Relaxed crystal structures

AgCrF5 (C2/c), relaxed in r2SCAN+U:
{"group": "C2/c", "cell": {"a": 7.794, "b": 7.534, "c": 7.427, "beta": 122.3}, "sites": [["Cr", "4a", 0, 0, 0], ["Ag", "4b", 0, 0.5, 0], ["F", "4e", 0, 0.0715, 0.25], ["F", "8f", 0.2841, -0.0397, 0.164], ["F", "8f", 0.0477, 0.2346, -0.0434]]}

AgCrF6 (R-3), relaxed in r2SCAN+U:
{"group": "R-3", "cell": {"a": 4.967, "c": 13.933}, "sites": [["Cr", "3a", 0, 0, 0], ["Ag", "3b", 0, 0, 0.5], ["F", "18f", -0.0064, 0.2998, 0.0765]]}

CuCrF6 (P312), relaxed in r2SCAN+U:
{"group": "P312", "cell": {"a": 4.683, "c": 4.431}, "sites": [["Cr", "1a", 0, 0, 0], ["Cu", "1d", "1/3", "2/3", 0.5], ["F", "6l", 0.0026, 0.3297, 0.2469]]}
